Relaxed structures from a DFT study of an adlayer of NH3 on Si-terminated IrSi(011) (axes b < a < c)

They can include metastable forms and reference structures, such as a clean host or a free molecule. Learned potentials proposed many of the starting structures, and made any amorphous part.

A slab (H3Ir48NSi48), relaxed in rev-vdW-DF2 with the first 48 atoms held:
100
Lattice="13.176 0 0 -5.5698 11.9409 0 0 0 22.5" pbc="T T F"
Si 6.923 2.416 6
Si -0.296 2.818 6
Si 2.237 5.401 6
Si 8.194 5.803 6
Si -2.449 8.386 6
Si 3.507 8.788 6
Si 6.04 11.371 6
Si -1.179 11.774 6
Ir 0.398 0.6 6.788
Ir 4.62 2.107 6.788
Ir 8.888 3.585 6.788
Ir -0.066 5.092 6.788
Ir 4.201 6.571 6.788
Ir 8.423 8.078 6.788
Ir -0.485 9.556 6.788
Ir 3.737 11.063 6.788
Ir 6.696 0.194 7.05
Ir 10.963 1.672 7.05
Ir 2.009 3.179 7.05
Ir 6.277 4.657 7.05
Ir -2.677 6.164 7.05
Ir 1.59 7.643 7.05
Ir 5.812 9.15 7.05
Ir -3.096 10.628 7.05
Si 2.703 0.961 7.837
Si 8.66 1.364 7.837
Si 11.193 3.947 7.837
Si 3.973 4.349 7.837
Si 6.506 6.932 7.837
Si -0.713 7.334 7.837
Si 1.82 9.917 7.837
Si 7.777 10.319 7.837
Si 12.434 0.724 8.916
Si 5.215 1.126 8.916
Si 7.747 3.709 8.916
Si 0.528 4.111 8.916
Si 3.061 6.694 8.916
Si 9.018 7.096 8.916
Si -1.625 9.68 8.916
Si 4.331 10.082 8.916
Ir 10.131 0.415 9.704
Ir 1.222 1.894 9.704
Ir 5.444 3.401 9.704
Ir 9.712 4.879 9.704
Ir 0.758 6.386 9.704
Ir 5.025 7.864 9.704
Ir -3.929 9.371 9.704
Ir 0.339 10.849 9.704
Ir 7.526 1.505 9.914
Ir -1.375 2.979 9.913
Ir 2.837 4.493 9.913
Ir 7.117 5.965 9.899
Ir -1.848 7.475 9.914
Ir 2.429 8.948 9.912
Ir 6.643 10.46 9.915
Ir -2.259 11.932 9.912
Si 3.505 2.28 10.731
Si 9.506 2.654 10.743
Si -1.177 5.26 10.748
Si 4.825 5.638 10.728
Si 7.315 8.244 10.746
Si 0.134 8.622 10.743
Si 2.629 11.23 10.748
Si -4.552 11.608 10.75
Si 0.117 2.149 11.887
Si 6.131 2.509 11.899
Si 8.613 5.137 11.879
Si 1.448 5.483 11.882
Si 3.922 8.12 11.887
Si -3.228 8.477 11.886
Si -0.766 11.094 11.88
Si 5.264 11.459 11.884
Ir 6.851 0.295 12.604
Ir 10.983 1.859 12.588
Ir 2.169 3.272 12.597
Ir 6.304 4.852 12.551
Ir -2.518 6.266 12.605
Ir 1.616 7.824 12.586
Ir 5.967 9.244 12.602
Ir -3.073 10.814 12.599
Ir 4.199 1.341 12.763
Ir 8.373 2.89 12.81
Ir -0.485 4.338 12.81
Ir 3.681 5.854 12.779
Ir 8.007 7.322 12.805
Ir -0.988 8.858 12.808
Ir 3.323 10.31 12.809
Ir 7.495 11.848 12.809
Si 9.106 0.656 13.411
Si 1.872 1.069 13.428
Si 10.353 4.049 13.418
Si -0.265 6.621 13.416
Si 5.665 7.015 13.413
Si 8.223 9.604 13.409
Si 0.989 10.017 13.414
Si 4.414 3.638 13.456
N 4.746 3.495 15.382
H 5.625 2.974 15.507
H 4.851 4.424 15.81
H 3.988 2.981 15.851

A slab (H3Ir48NSi48), relaxed in rev-vdW-DF2 with the first 48 atoms held:
100
Lattice="13.176 0 0 -5.5698 11.9409 0 0 0 22.5" pbc="T T F"
Si 6.923 2.416 6
Si -0.296 2.818 6
Si 2.237 5.401 6
Si 8.194 5.803 6
Si -2.449 8.386 6
Si 3.507 8.788 6
Si 6.04 11.371 6
Si -1.179 11.774 6
Ir 0.398 0.6 6.788
Ir 4.62 2.107 6.788
Ir 8.888 3.585 6.788
Ir -0.066 5.092 6.788
Ir 4.201 6.571 6.788
Ir 8.423 8.078 6.788
Ir -0.485 9.556 6.788
Ir 3.737 11.063 6.788
Ir 6.696 0.194 7.05
Ir 10.963 1.672 7.05
Ir 2.009 3.179 7.05
Ir 6.277 4.657 7.05
Ir -2.677 6.164 7.05
Ir 1.59 7.643 7.05
Ir 5.812 9.15 7.05
Ir -3.096 10.628 7.05
Si 2.703 0.961 7.837
Si 8.66 1.364 7.837
Si 11.193 3.947 7.837
Si 3.973 4.349 7.837
Si 6.506 6.932 7.837
Si -0.713 7.334 7.837
Si 1.82 9.917 7.837
Si 7.777 10.319 7.837
Si 12.434 0.724 8.916
Si 5.215 1.126 8.916
Si 7.747 3.709 8.916
Si 0.528 4.111 8.916
Si 3.061 6.694 8.916
Si 9.018 7.096 8.916
Si -1.625 9.68 8.916
Si 4.331 10.082 8.916
Ir 10.131 0.415 9.704
Ir 1.222 1.894 9.704
Ir 5.444 3.401 9.704
Ir 9.712 4.879 9.704
Ir 0.758 6.386 9.704
Ir 5.025 7.864 9.704
Ir -3.929 9.371 9.704
Ir 0.339 10.849 9.704
Ir 7.526 1.505 9.914
Ir -1.375 2.979 9.913
Ir 2.837 4.493 9.913
Ir 7.117 5.965 9.899
Ir -1.848 7.475 9.914
Ir 2.429 8.948 9.912
Ir 6.642 10.46 9.915
Ir -2.259 11.932 9.912
Si 3.505 2.28 10.73
Si 9.506 2.653 10.743
Si -1.177 5.26 10.748
Si 4.825 5.638 10.728
Si 7.315 8.244 10.746
Si 0.134 8.622 10.743
Si 2.629 11.23 10.747
Si -4.552 11.608 10.75
Si 0.116 2.148 11.887
Si 6.13 2.509 11.899
Si 8.612 5.137 11.879
Si 1.448 5.482 11.882
Si 3.922 8.12 11.887
Si -3.229 8.477 11.886
Si -0.766 11.094 11.88
Si 5.264 11.458 11.884
Ir 6.851 0.295 12.603
Ir 10.983 1.859 12.587
Ir 2.168 3.272 12.596
Ir 6.304 4.852 12.552
Ir -2.519 6.265 12.604
Ir 1.616 7.823 12.586
Ir 5.966 9.244 12.602
Ir -3.074 10.813 12.599
Ir 4.198 1.34 12.763
Ir 8.373 2.89 12.81
Ir -0.485 4.337 12.81
Ir 3.681 5.853 12.778
Ir 8.007 7.322 12.805
Ir -0.989 8.857 12.808
Ir 3.323 10.31 12.809
Ir 7.495 11.847 12.809
Si 9.105 0.655 13.411
Si 1.871 1.068 13.428
Si 10.353 4.049 13.418
Si -0.265 6.621 13.416
Si 5.664 7.014 13.413
Si 8.222 9.604 13.409
Si 0.989 10.017 13.414
Si 4.413 3.637 13.456
N 4.743 3.5 15.383
H 5.638 3.007 15.511
H 4 2.964 15.85
H 4.818 4.432 15.811

A slab (H12Ir48N4Si48), relaxed in rev-vdW-DF2 with the first 48 atoms held:
112
Lattice="13.176 0 0 -5.5698 11.9409 0 0 0 22.5" pbc="T T F"
Si 6.923 2.416 6
Si -0.296 2.818 6
Si 2.237 5.401 6
Si 8.194 5.803 6
Si -2.449 8.386 6
Si 3.507 8.788 6
Si 6.04 11.371 6
Si -1.179 11.774 6
Ir 0.398 0.6 6.788
Ir 4.62 2.107 6.788
Ir 8.888 3.585 6.788
Ir -0.066 5.092 6.788
Ir 4.201 6.571 6.788
Ir 8.423 8.078 6.788
Ir -0.485 9.556 6.788
Ir 3.737 11.063 6.788
Ir 6.696 0.194 7.05
Ir 10.963 1.672 7.05
Ir 2.009 3.179 7.05
Ir 6.277 4.657 7.05
Ir -2.677 6.164 7.05
Ir 1.59 7.643 7.05
Ir 5.812 9.15 7.05
Ir -3.096 10.628 7.05
Si 2.703 0.961 7.837
Si 8.66 1.364 7.837
Si 11.193 3.947 7.837
Si 3.973 4.349 7.837
Si 6.506 6.932 7.837
Si -0.713 7.334 7.837
Si 1.82 9.917 7.837
Si 7.777 10.319 7.837
Si 12.434 0.724 8.916
Si 5.215 1.126 8.916
Si 7.747 3.709 8.916
Si 0.528 4.111 8.916
Si 3.061 6.694 8.916
Si 9.018 7.096 8.916
Si -1.625 9.68 8.916
Si 4.331 10.082 8.916
Ir 10.131 0.415 9.704
Ir 1.222 1.894 9.704
Ir 5.444 3.401 9.704
Ir 9.712 4.879 9.704
Ir 0.758 6.386 9.704
Ir 5.025 7.864 9.704
Ir -3.929 9.371 9.704
Ir 0.339 10.849 9.704
Ir 7.524 1.506 9.924
Ir -1.369 2.979 9.896
Ir 2.837 4.491 9.924
Ir 7.12 5.964 9.896
Ir -1.849 7.476 9.924
Ir 2.434 8.949 9.896
Ir 6.64 10.461 9.924
Ir -2.253 11.934 9.896
Si 3.491 2.279 10.734
Si 9.51 2.654 10.72
Si -1.195 5.264 10.734
Si 4.823 5.639 10.721
Si 7.294 8.249 10.734
Si 0.137 8.624 10.72
Si 2.608 11.234 10.734
Si -4.55 11.61 10.721
Si 0.125 2.097 11.885
Si 6.108 2.457 11.9
Si 8.614 5.082 11.885
Si 1.422 5.443 11.901
Si 3.928 8.068 11.885
Si -3.265 8.428 11.9
Si -0.759 11.053 11.885
Si 5.225 11.413 11.901
Ir 10.979 1.826 12.515
Ir 6.293 4.811 12.515
Ir 1.606 7.796 12.515
Ir -3.08 10.781 12.515
Ir 6.83 0.251 12.646
Ir 2.144 3.236 12.647
Ir -2.543 6.221 12.646
Ir 5.947 9.207 12.647
Ir 4.172 1.292 12.745
Ir -0.514 4.278 12.747
Ir 7.975 7.263 12.745
Ir 3.289 10.248 12.747
Ir 8.35 2.825 12.78
Ir 3.664 5.81 12.781
Ir -1.023 8.795 12.78
Ir 7.467 11.781 12.781
Si 9.091 0.61 13.422
Si 1.845 0.999 13.437
Si 4.405 3.595 13.422
Si 10.334 3.984 13.437
Si -0.282 6.58 13.422
Si 5.648 6.969 13.437
Si 8.208 9.565 13.422
Si 0.961 9.955 13.437
N 9.621 0.409 15.306
H 5.804 2.819 15.254
N 4.943 3.384 15.303
H 1.116 5.824 15.268
N 0.248 6.38 15.306
H -3.569 8.789 15.254
N 8.746 9.354 15.303
H 4.92 11.794 15.267
H 9.83 1.323 15.727
H 5.164 4.294 15.727
H 0.456 7.295 15.726
H -4.208 10.264 15.727
H 4.236 2.88 15.853
H -0.458 5.871 15.854
H 8.039 8.85 15.853
H 3.346 11.841 15.854

A slab (H12Ir48N4Si48), relaxed in rev-vdW-DF2 with the first 48 atoms held:
112
Lattice="13.176 0 0 -5.5698 11.9409 0 0 0 22.5" pbc="T T F"
Si 6.923 2.416 6
Si -0.296 2.818 6
Si 2.237 5.401 6
Si 8.194 5.803 6
Si -2.449 8.386 6
Si 3.507 8.788 6
Si 6.04 11.371 6
Si -1.179 11.774 6
Ir 0.398 0.6 6.788
Ir 4.62 2.107 6.788
Ir 8.888 3.585 6.788
Ir -0.066 5.092 6.788
Ir 4.201 6.571 6.788
Ir 8.423 8.078 6.788
Ir -0.485 9.556 6.788
Ir 3.737 11.063 6.788
Ir 6.696 0.194 7.05
Ir 10.963 1.672 7.05
Ir 2.009 3.179 7.05
Ir 6.277 4.657 7.05
Ir -2.677 6.164 7.05
Ir 1.59 7.643 7.05
Ir 5.812 9.15 7.05
Ir -3.096 10.628 7.05
Si 2.703 0.961 7.837
Si 8.66 1.364 7.837
Si 11.193 3.947 7.837
Si 3.973 4.349 7.837
Si 6.506 6.932 7.837
Si -0.713 7.334 7.837
Si 1.82 9.917 7.837
Si 7.777 10.319 7.837
Si 12.434 0.724 8.916
Si 5.215 1.126 8.916
Si 7.747 3.709 8.916
Si 0.528 4.111 8.916
Si 3.061 6.694 8.916
Si 9.018 7.096 8.916
Si -1.625 9.68 8.916
Si 4.331 10.082 8.916
Ir 10.131 0.415 9.704
Ir 1.222 1.894 9.704
Ir 5.444 3.401 9.704
Ir 9.712 4.879 9.704
Ir 0.758 6.386 9.704
Ir 5.025 7.864 9.704
Ir -3.929 9.371 9.704
Ir 0.339 10.849 9.704
Ir 7.523 1.505 9.924
Ir -1.37 2.978 9.896
Ir 2.837 4.491 9.924
Ir 7.12 5.963 9.896
Ir -1.85 7.476 9.924
Ir 2.433 8.949 9.896
Ir 6.64 10.461 9.924
Ir -2.253 11.934 9.896
Si 3.491 2.278 10.733
Si 9.51 2.654 10.72
Si -1.195 5.263 10.733
Si 4.823 5.639 10.72
Si 7.294 8.248 10.733
Si 0.137 8.624 10.72
Si 2.608 11.234 10.733
Si -4.55 11.609 10.72
Si 0.123 2.095 11.885
Si 6.107 2.455 11.9
Si 8.613 5.08 11.885
Si 1.42 5.44 11.9
Si 3.926 8.065 11.885
Si -3.266 8.426 11.9
Si -0.761 11.051 11.885
Si 5.223 11.411 11.9
Ir 10.978 1.824 12.515
Ir 6.291 4.809 12.514
Ir 1.605 7.794 12.514
Ir -3.082 10.779 12.515
Ir 6.829 0.248 12.645
Ir 2.142 3.234 12.645
Ir -2.544 6.219 12.645
Ir 5.945 9.204 12.645
Ir 4.17 1.29 12.745
Ir -0.516 4.275 12.745
Ir 7.974 7.26 12.745
Ir 3.287 10.245 12.745
Ir 8.349 2.823 12.78
Ir 3.662 5.808 12.78
Ir -1.024 8.793 12.78
Ir 7.465 11.778 12.78
Si 9.09 0.607 13.421
Si 1.843 0.997 13.437
Si 4.403 3.592 13.421
Si 10.333 3.982 13.437
Si -0.283 6.578 13.421
Si 5.646 6.967 13.437
Si 8.206 9.563 13.421
Si 0.96 9.953 13.437
N 9.622 0.398 15.303
H 5.808 2.833 15.258
N 4.936 3.383 15.303
H 1.12 5.816 15.258
N 0.25 6.368 15.303
H -3.566 8.803 15.259
N 8.738 9.354 15.304
H 4.923 11.788 15.259
H 9.825 1.309 15.733
H 5.138 4.295 15.733
H 0.456 7.28 15.732
H -4.235 10.265 15.733
H 4.234 2.864 15.847
H -0.453 5.852 15.848
H 8.036 8.835 15.847
H 3.35 11.82 15.847

A slab (H12Ir48N4Si48), relaxed in rev-vdW-DF2 with the first 48 atoms held:
112
Lattice="13.176 0 0 -5.5698 11.9409 0 0 0 22.5" pbc="T T F"
Si 6.923 2.416 6
Si -0.296 2.818 6
Si 2.237 5.401 6
Si 8.194 5.803 6
Si -2.449 8.386 6
Si 3.507 8.788 6
Si 6.04 11.371 6
Si -1.179 11.774 6
Ir 0.398 0.6 6.788
Ir 4.62 2.107 6.788
Ir 8.888 3.585 6.788
Ir -0.066 5.092 6.788
Ir 4.201 6.571 6.788
Ir 8.423 8.078 6.788
Ir -0.485 9.556 6.788
Ir 3.737 11.063 6.788
Ir 6.696 0.194 7.05
Ir 10.963 1.672 7.05
Ir 2.009 3.179 7.05
Ir 6.277 4.657 7.05
Ir -2.677 6.164 7.05
Ir 1.59 7.643 7.05
Ir 5.812 9.15 7.05
Ir -3.096 10.628 7.05
Si 2.703 0.961 7.837
Si 8.66 1.364 7.837
Si 11.193 3.947 7.837
Si 3.973 4.349 7.837
Si 6.506 6.932 7.837
Si -0.713 7.334 7.837
Si 1.82 9.917 7.837
Si 7.777 10.319 7.837
Si 12.434 0.724 8.916
Si 5.215 1.126 8.916
Si 7.747 3.709 8.916
Si 0.528 4.111 8.916
Si 3.061 6.694 8.916
Si 9.018 7.096 8.916
Si -1.625 9.68 8.916
Si 4.331 10.082 8.916
Ir 10.131 0.415 9.704
Ir 1.222 1.894 9.704
Ir 5.444 3.401 9.704
Ir 9.712 4.879 9.704
Ir 0.758 6.386 9.704
Ir 5.025 7.864 9.704
Ir -3.929 9.371 9.704
Ir 0.339 10.849 9.704
Ir 7.523 1.508 9.918
Ir -1.374 2.976 9.899
Ir 2.836 4.49 9.899
Ir 7.118 5.963 9.918
Ir -1.85 7.479 9.918
Ir 2.429 8.946 9.899
Ir 6.639 10.461 9.899
Ir -2.255 11.933 9.918
Si 3.502 2.28 10.726
Si 9.517 2.645 10.726
Si -1.184 5.258 10.719
Si 4.824 5.628 10.719
Si 7.305 8.25 10.727
Si 0.144 8.615 10.726
Si 2.619 11.228 10.72
Si -4.549 11.598 10.719
Si 0.108 2.09 11.892
Si 6.103 2.458 11.89
Si 8.58 5.077 11.89
Si 1.407 5.459 11.892
Si 3.911 8.061 11.892
Si -3.27 8.428 11.89
Si -0.793 11.047 11.89
Si 5.21 11.429 11.892
Ir 6.818 0.238 12.575
Ir 10.97 1.826 12.563
Ir 2.146 3.25 12.564
Ir 6.266 4.787 12.575
Ir -2.555 6.209 12.575
Ir 1.597 7.797 12.563
Ir 5.949 9.221 12.565
Ir -3.107 10.757 12.575
Ir 4.165 1.287 12.761
Ir 8.338 2.826 12.761
Ir -0.52 4.276 12.75
Ir 3.654 5.814 12.751
Ir 7.968 7.258 12.761
Ir -1.035 8.796 12.761
Ir 3.284 10.247 12.751
Ir 7.457 11.785 12.751
Si 9.064 0.606 13.416
Si 1.846 1.007 13.416
Si 4.382 3.583 13.434
Si 10.327 3.993 13.434
Si -0.309 6.576 13.416
Si 5.649 6.977 13.416
Si 8.185 9.554 13.434
Si 0.954 9.963 13.434
N 9.357 0.493 15.358
N 1.624 1.218 15.36
N -0.015 6.46 15.358
N 5.429 7.187 15.36
H 0.765 1.766 15.502
H 0.853 5.925 15.493
H 4.569 7.732 15.505
H 4.651 11.891 15.495
H 9.479 1.437 15.749
H 2.427 1.729 15.749
H 6.232 7.698 15.749
H 8.568 0.012 15.81
H 1.528 0.297 15.807
H -0.8 5.97 15.807
H 5.335 6.265 15.807
H 0.097 7.404 15.752

A slab (H12Ir48N4Si48), relaxed in rev-vdW-DF2 with the first 48 atoms held:
112
Lattice="13.176 0 0 -5.5698 11.9409 0 0 0 22.5" pbc="T T F"
Si 6.923 2.416 6
Si -0.296 2.818 6
Si 2.237 5.401 6
Si 8.194 5.803 6
Si -2.449 8.386 6
Si 3.507 8.788 6
Si 6.04 11.371 6
Si -1.179 11.774 6
Ir 0.398 0.6 6.788
Ir 4.62 2.107 6.788
Ir 8.888 3.585 6.788
Ir -0.066 5.092 6.788
Ir 4.201 6.571 6.788
Ir 8.423 8.078 6.788
Ir -0.485 9.556 6.788
Ir 3.737 11.063 6.788
Ir 6.696 0.194 7.05
Ir 10.963 1.672 7.05
Ir 2.009 3.179 7.05
Ir 6.277 4.657 7.05
Ir -2.677 6.164 7.05
Ir 1.59 7.643 7.05
Ir 5.812 9.15 7.05
Ir -3.096 10.628 7.05
Si 2.703 0.961 7.837
Si 8.66 1.364 7.837
Si 11.193 3.947 7.837
Si 3.973 4.349 7.837
Si 6.506 6.932 7.837
Si -0.713 7.334 7.837
Si 1.82 9.917 7.837
Si 7.777 10.319 7.837
Si 12.434 0.724 8.916
Si 5.215 1.126 8.916
Si 7.747 3.709 8.916
Si 0.528 4.111 8.916
Si 3.061 6.694 8.916
Si 9.018 7.096 8.916
Si -1.625 9.68 8.916
Si 4.331 10.082 8.916
Ir 10.131 0.415 9.704
Ir 1.222 1.894 9.704
Ir 5.444 3.401 9.704
Ir 9.712 4.879 9.704
Ir 0.758 6.386 9.704
Ir 5.025 7.864 9.704
Ir -3.929 9.371 9.704
Ir 0.339 10.849 9.704
Ir 7.525 1.508 9.924
Ir -1.372 2.979 9.9
Ir 2.836 4.49 9.909
Ir 7.119 5.966 9.894
Ir -1.85 7.477 9.922
Ir 2.432 8.947 9.895
Ir 6.639 10.456 9.916
Ir -2.252 11.934 9.914
Si 3.488 2.282 10.734
Si 9.514 2.65 10.73
Si -1.187 5.259 10.73
Si 4.813 5.643 10.713
Si 7.305 8.241 10.75
Si 0.141 8.621 10.718
Si 2.609 11.234 10.726
Si -4.542 11.599 10.711
Si 0.122 2.096 11.892
Si 6.107 2.462 11.897
Si 8.607 5.094 11.884
Si 1.42 5.449 11.901
Si 3.918 8.068 11.883
Si -3.263 8.425 11.89
Si -0.778 11.05 11.891
Si 5.21 11.42 11.892
Ir 10.976 1.828 12.549
Ir 6.293 4.817 12.49
Ir 1.603 7.795 12.528
Ir 6.818 0.253 12.623
Ir 2.152 3.248 12.62
Ir -2.54 6.214 12.611
Ir 5.94 9.209 12.621
Ir -3.098 10.766 12.568
Ir 3.28 10.251 12.74
Ir 7.454 11.781 12.734
Ir 4.166 1.289 12.756
Ir 8.342 2.831 12.786
Ir -0.513 4.275 12.758
Ir 3.664 5.807 12.785
Ir 7.984 7.28 12.799
Ir -1.024 8.795 12.76
Si 9.077 0.612 13.422
Si 1.849 1.005 13.43
Si 4.402 3.593 13.431
Si 10.331 3.993 13.441
Si -0.29 6.578 13.419
Si 5.642 6.969 13.41
Si 8.205 9.571 13.419
Si 0.957 9.958 13.433
H 6.069 2.993 15.086
N 9.504 0.375 15.331
N 5.157 3.45 15.264
N 0.124 6.466 15.337
H 4.763 11.704 15.344
N 1.424 1.125 15.36
H 0.529 1.635 15.395
H 1.024 5.968 15.397
H 5.343 4.389 15.64
H 1.286 0.176 15.734
H 0.235 7.41 15.729
H 9.734 1.274 15.774
H -0.6 5.942 15.845
H 3.164 11.847 15.825
H 2.127 1.632 15.911
H 4.62 2.885 15.934

A slab (H18Ir48N6Si48), relaxed in rev-vdW-DF2 with the first 48 atoms held:
120
Lattice="13.176 0 0 -5.5698 11.9409 0 0 0 22.5" pbc="T T F"
Si 6.923 2.416 6
Si -0.296 2.818 6
Si 2.237 5.401 6
Si 8.194 5.803 6
Si -2.449 8.386 6
Si 3.507 8.788 6
Si 6.04 11.371 6
Si -1.179 11.774 6
Ir 0.398 0.6 6.788
Ir 4.62 2.107 6.788
Ir 8.888 3.585 6.788
Ir -0.066 5.092 6.788
Ir 4.201 6.571 6.788
Ir 8.423 8.078 6.788
Ir -0.485 9.556 6.788
Ir 3.737 11.063 6.788
Ir 6.696 0.194 7.05
Ir 10.963 1.672 7.05
Ir 2.009 3.179 7.05
Ir 6.277 4.657 7.05
Ir -2.677 6.164 7.05
Ir 1.59 7.643 7.05
Ir 5.812 9.15 7.05
Ir -3.096 10.628 7.05
Si 2.703 0.961 7.837
Si 8.66 1.364 7.837
Si 11.193 3.947 7.837
Si 3.973 4.349 7.837
Si 6.506 6.932 7.837
Si -0.713 7.334 7.837
Si 1.82 9.917 7.837
Si 7.777 10.319 7.837
Si 12.434 0.724 8.916
Si 5.215 1.126 8.916
Si 7.747 3.709 8.916
Si 0.528 4.111 8.916
Si 3.061 6.694 8.916
Si 9.018 7.096 8.916
Si -1.625 9.68 8.916
Si 4.331 10.082 8.916
Ir 10.131 0.415 9.704
Ir 1.222 1.894 9.704
Ir 5.444 3.401 9.704
Ir 9.712 4.879 9.704
Ir 0.758 6.386 9.704
Ir 5.025 7.864 9.704
Ir -3.929 9.371 9.704
Ir 0.339 10.849 9.704
Ir 7.526 1.508 9.929
Ir -1.37 2.982 9.903
Ir 2.835 4.49 9.904
Ir 7.121 5.964 9.897
Ir -1.847 7.478 9.929
Ir 2.433 8.952 9.903
Ir 6.638 10.46 9.904
Ir -2.252 11.935 9.897
Si 3.491 2.279 10.725
Si 9.518 2.648 10.726
Si -1.196 5.263 10.733
Si 4.823 5.631 10.709
Si 7.294 8.25 10.725
Si 0.145 8.618 10.726
Si 2.607 11.233 10.733
Si -4.55 11.601 10.709
Si 0.121 2.083 11.896
Si 6.097 2.45 11.9
Si 8.604 5.066 11.884
Si 1.402 5.442 11.893
Si 3.924 8.053 11.896
Si -3.276 8.42 11.9
Si -0.769 11.036 11.884
Si 5.205 11.412 11.893
Ir 10.978 1.813 12.544
Ir 6.283 4.793 12.52
Ir 1.605 7.783 12.544
Ir -3.09 10.764 12.52
Ir 6.814 0.243 12.639
Ir 2.146 3.243 12.601
Ir -2.559 6.214 12.638
Ir 5.949 9.214 12.601
Ir 4.152 1.267 12.741
Ir 7.955 7.237 12.741
Ir 8.343 2.813 12.774
Ir -0.528 4.264 12.755
Ir 3.649 5.787 12.752
Ir -1.03 8.784 12.774
Ir 3.275 10.235 12.755
Ir 7.452 11.758 12.753
Si 9.076 0.598 13.418
Si 1.84 0.984 13.424
Si 4.393 3.577 13.428
Si -0.297 6.569 13.418
Si 5.643 6.955 13.424
Si 8.196 9.547 13.428
Si 10.324 3.979 13.452
Si 0.951 9.949 13.452
H 5.633 2.342 15.142
H -3.745 8.311 15.143
H 0.722 2.215 15.184
H 4.508 8.178 15.178
N 9.536 0.428 15.326
N 1.334 1.392 15.322
N 5.176 3.265 15.262
H 1.031 5.848 15.333
N 0.16 6.399 15.327
N 5.132 7.364 15.32
N -4.197 9.235 15.262
H 4.835 11.813 15.33
H 5.916 3.972 15.389
H -3.455 9.94 15.388
H 9.722 1.355 15.733
H 0.34 7.326 15.735
H 0.787 0.633 15.75
H -0.573 5.897 15.845
H 4.594 6.601 15.753
H 3.232 11.871 15.847
H 2.124 1.664 15.921
H 5.918 7.651 15.918
H 4.537 3.234 16.067
H 8.339 9.208 16.068

A slab (H18Ir48N6Si48), relaxed in rev-vdW-DF2 with the first 48 atoms held:
120
Lattice="13.176 0 0 -5.5698 11.9409 0 0 0 22.5" pbc="T T F"
Si 6.923 2.416 6
Si -0.296 2.818 6
Si 2.237 5.401 6
Si 8.194 5.803 6
Si -2.449 8.386 6
Si 3.507 8.788 6
Si 6.04 11.371 6
Si -1.179 11.774 6
Ir 0.398 0.6 6.788
Ir 4.62 2.107 6.788
Ir 8.888 3.585 6.788
Ir -0.066 5.092 6.788
Ir 4.201 6.571 6.788
Ir 8.423 8.078 6.788
Ir -0.485 9.556 6.788
Ir 3.737 11.063 6.788
Ir 6.696 0.194 7.05
Ir 10.963 1.672 7.05
Ir 2.009 3.179 7.05
Ir 6.277 4.657 7.05
Ir -2.677 6.164 7.05
Ir 1.59 7.643 7.05
Ir 5.812 9.15 7.05
Ir -3.096 10.628 7.05
Si 2.703 0.961 7.837
Si 8.66 1.364 7.837
Si 11.193 3.947 7.837
Si 3.973 4.349 7.837
Si 6.506 6.932 7.837
Si -0.713 7.334 7.837
Si 1.82 9.917 7.837
Si 7.777 10.319 7.837
Si 12.434 0.724 8.916
Si 5.215 1.126 8.916
Si 7.747 3.709 8.916
Si 0.528 4.111 8.916
Si 3.061 6.694 8.916
Si 9.018 7.096 8.916
Si -1.625 9.68 8.916
Si 4.331 10.082 8.916
Ir 10.131 0.415 9.704
Ir 1.222 1.894 9.704
Ir 5.444 3.401 9.704
Ir 9.712 4.879 9.704
Ir 0.758 6.386 9.704
Ir 5.025 7.864 9.704
Ir -3.929 9.371 9.704
Ir 0.339 10.849 9.704
Ir 7.526 1.508 9.929
Ir -1.37 2.982 9.903
Ir 2.835 4.49 9.904
Ir 7.121 5.964 9.897
Ir -1.847 7.478 9.929
Ir 2.433 8.952 9.903
Ir 6.638 10.46 9.904
Ir -2.252 11.935 9.897
Si 3.491 2.279 10.725
Si 9.518 2.648 10.727
Si -1.196 5.263 10.733
Si 4.824 5.631 10.709
Si 7.294 8.25 10.725
Si 0.145 8.618 10.727
Si 2.608 11.233 10.733
Si -4.549 11.601 10.71
Si 0.121 2.082 11.896
Si 6.097 2.45 11.9
Si 8.604 5.066 11.884
Si 1.402 5.442 11.893
Si 3.925 8.053 11.896
Si -3.276 8.42 11.9
Si -0.769 11.036 11.884
Si 5.206 11.412 11.893
Ir 10.979 1.812 12.546
Ir 6.283 4.793 12.52
Ir 1.606 7.783 12.545
Ir -3.09 10.764 12.521
Ir 6.814 0.243 12.638
Ir 2.146 3.243 12.6
Ir -2.559 6.214 12.639
Ir 5.949 9.214 12.601
Ir 4.152 1.267 12.742
Ir 7.955 7.237 12.741
Ir 8.343 2.813 12.774
Ir -0.528 4.264 12.755
Ir 3.649 5.787 12.753
Ir -1.03 8.783 12.775
Ir 3.275 10.235 12.755
Ir 7.452 11.757 12.753
Si 9.076 0.598 13.418
Si 1.839 0.985 13.425
Si 4.394 3.576 13.429
Si -0.297 6.568 13.418
Si 5.643 6.955 13.424
Si 8.197 9.547 13.429
Si 10.324 3.979 13.452
Si 0.951 9.949 13.452
H 5.667 2.352 15.119
H -3.706 8.32 15.117
H 0.637 2.166 15.163
H 4.471 8.155 15.171
N 9.534 0.428 15.327
N 1.319 1.403 15.316
N 5.186 3.259 15.258
H 1.032 5.843 15.331
N 0.163 6.398 15.327
N 5.128 7.369 15.318
N -4.187 9.227 15.258
H 4.834 11.815 15.333
H 5.907 3.982 15.402
H -3.466 9.95 15.404
H 9.716 1.354 15.736
H 0.347 7.324 15.734
H 0.844 0.619 15.784
H -0.571 5.899 15.847
H 4.626 6.593 15.771
H 3.23 11.868 15.846
H 2.091 1.766 15.892
H 5.908 7.698 15.903
H 4.548 3.192 16.063
H 8.351 9.158 16.062
